Relaxed point defects in Pt2NiGe (Fmmm)

Each is one defect in a periodic cell, named by the atoms that it adds and removes. Nearby atoms may have rearranged, and its site needn't be the most stable one. Unless it was free, the lattice is the bulk crystal's, which may come from another functional.

One interstitial H atom (Ge8HNi8Pt16), relaxed in r2SCAN with the lattice free:
33
Lattice="-0.0053 -7.6978 0 0 0 -7.8629 7.3771 -11.5416 11.7944" pbc="T T T"
Ge 0.005 -7.698 -5.773
Pt 2.292 -7.716 -3.915
Ni 0.002 -6.201 -3.915
H 1.861 -5.749 -3.915
Pt 1.43 -3.783 -3.915
Ni 0.013 -1.48 -3.915
Ge 0.005 -7.698 -2.056
Pt 1.858 -9.598 -1.942
Pt 1.861 -5.749 -1.927
Ge 3.727 -7.685 -1.809
Ni 3.706 -9.201 0.017
Pt 1.465 -7.674 0.017
Ni 3.706 -6.155 0.017
Ni 0.015 -5.343 0.017
Pt 2.257 -3.824 0.017
Ni 0.015 -2.298 0.017
Ge 3.727 -7.685 1.842
Pt 5.537 -13.443 1.982
Pt 1.858 -9.598 1.975
Pt 5.562 -9.597 1.982
Pt 1.861 -5.749 1.96
Ge 3.712 -11.498 2.089
Pt 5.153 -15.366 3.948
Ni 3.714 -12.995 3.948
Pt 5.948 -11.517 3.948
Ni 3.708 -10.019 3.948
Ge 7.372 -15.355 5.774
Ge 3.712 -11.498 5.807
Pt 5.537 -13.443 5.914
Pt 5.562 -9.597 5.914
Pt 5.941 -15.372 7.879
Pt 5.151 -11.523 7.879
Ge 7.372 -15.355 9.985
